Relaxed surfaces of ErLi5O4 (P2/c)

Miller indices refer to the conventional cell with roughly a = 5.3 Å, b = 6.4 Å, c = 5.6 Å, beta = 89.9°. A slab's termination, or an adsorbate's site, needn't be the most stable one. Unless it was free, the lattice is the bulk crystal's, which may come from another functional.

A (100) slab (4 Er, 20 Li and 16 O atoms), relaxed in r2SCAN:
40
Lattice="5.5789 0 0 0 6.4004 0 0 0 24.629" pbc="T T F"
Li 3.345 0.948 7.67
Li 0.556 5.453 7.67
Li 0.338 2.509 7.758
Li 3.128 3.891 7.758
O 2.212 2.375 8.281
O 5.001 4.025 8.281
O 5.15 0.733 8.359
O 2.36 5.667 8.359
Er 1.396 0.894 9.636
Er 4.185 5.507 9.636
Li 4.209 2.493 9.774
Li 1.419 3.908 9.774
O 3.23 0.763 10.972
O 0.497 2.39 11
O 3.287 4.01 11
O 0.44 5.638 10.972
Li 2.347 2.474 11.627
Li 5.137 3.926 11.627
Li 5.095 0.866 11.677
Li 2.306 5.535 11.677
Li 3.283 0.866 12.952
Li 0.452 2.474 13.002
Li 3.241 3.926 13.002
Li 0.493 5.535 12.952
O 2.302 2.39 13.629
O 5.091 4.01 13.629
O 5.148 0.763 13.657
O 2.359 5.638 13.657
Li 4.169 2.493 14.855
Li 1.38 3.908 14.855
Er 1.404 0.894 14.993
Er 4.193 5.507 14.993
O 3.228 0.733 16.27
O 0.588 2.375 16.348
O 3.377 4.025 16.348
O 0.439 5.667 16.27
Li 2.461 2.509 16.871
Li 5.25 3.891 16.871
Li 5.033 0.948 16.959
Li 2.243 5.453 16.959

A (102) slab (10 Er, 50 Li and 40 O atoms), relaxed in r2SCAN:
100
Lattice="6.4004 0 0 0 11.978 0 0 0 26.6148" pbc="T T F"
Li 2.354 2.979 7.655
Li 5.573 3.39 7.746
Li 4.047 8.968 7.655
Li 0.827 9.379 7.746
O 0.685 2.313 8.184
O 4.032 2.259 8.176
O 2.368 8.248 8.176
O 5.715 8.302 8.184
Er 5.573 0.685 8.368
Er 0.827 6.674 8.368
Li 2.55 0.482 8.597
O 2.343 5.079 8.582
O 5.626 5.086 8.646
Li 3.851 6.471 8.597
O 0.774 11.075 8.646
O 4.058 11.068 8.582
Li 3.839 4.037 9.041
Li 2.561 10.026 9.041
Li 0.887 4.011 9.113
Li 5.513 10 9.113
Li 3.916 1.945 10.093
Li 0.885 2.031 10.093
Li 2.484 7.934 10.093
Li 5.516 8.02 10.093
O 5.644 0.95 10.535
O 0.756 6.939 10.535
O 2.396 0.948 10.654
O 4.005 6.937 10.654
Li 2.434 5.343 10.756
Er 5.486 5.321 10.843
Er 0.915 11.31 10.843
Li 3.967 11.332 10.756
O 4.019 3.721 10.986
O 2.381 9.71 10.986
O 0.743 3.74 11.089
O 5.658 9.729 11.089
Li 5.527 2.671 11.555
Li 2.495 2.76 11.55
Li 0.874 8.66 11.555
Li 3.905 8.749 11.55
Li 2.512 0.636 12.571
Li 5.514 0.717 12.586
Li 3.889 6.625 12.571
Li 0.886 6.706 12.586
O 5.653 5.663 13.072
O 0.748 11.652 13.072
O 2.38 5.652 13.159
O 4.021 11.641 13.159
Er 0.9 4.047 13.307
Li 3.901 4.047 13.307
Li 2.499 10.036 13.307
Er 5.5 10.036 13.307
O 2.38 2.442 13.455
O 5.653 2.431 13.543
O 0.748 8.42 13.543
O 4.021 8.431 13.455
Li 0.886 1.388 14.029
Li 3.889 1.469 14.044
Li 5.514 7.377 14.029
Li 2.512 7.458 14.044
Li 2.495 5.334 15.065
Li 5.527 5.423 15.06
Li 3.905 11.323 15.065
Li 0.874 11.412 15.06
O 0.743 4.354 15.526
O 5.658 10.343 15.526
O 4.019 4.373 15.629
O 2.381 10.362 15.629
Er 5.486 2.773 15.772
Er 0.915 8.762 15.772
Li 2.434 2.751 15.859
Li 3.967 8.74 15.859
O 4.005 1.157 15.96
O 2.396 7.146 15.96
O 0.756 1.155 16.08
O 5.644 7.144 16.08
Li 5.516 0.074 16.522
Li 2.484 0.16 16.521
Li 0.885 6.063 16.522
Li 3.916 6.149 16.521
Li 0.887 4.083 17.502
Li 5.513 10.072 17.502
Li 3.839 4.057 17.574
Li 2.561 10.046 17.574
Li 3.851 1.623 18.017
O 2.343 3.015 18.033
O 5.626 3.008 17.968
Li 2.55 7.612 18.017
O 0.774 8.997 17.968
O 4.058 9.004 18.033
Er 0.827 1.42 18.247
Er 5.573 7.409 18.247
O 0.685 5.781 18.431
O 4.032 5.835 18.438
O 2.368 11.824 18.438
O 5.715 11.77 18.431
Li 5.573 4.704 18.869
Li 0.827 10.693 18.869
Li 2.354 5.115 18.96
Li 4.047 11.104 18.96
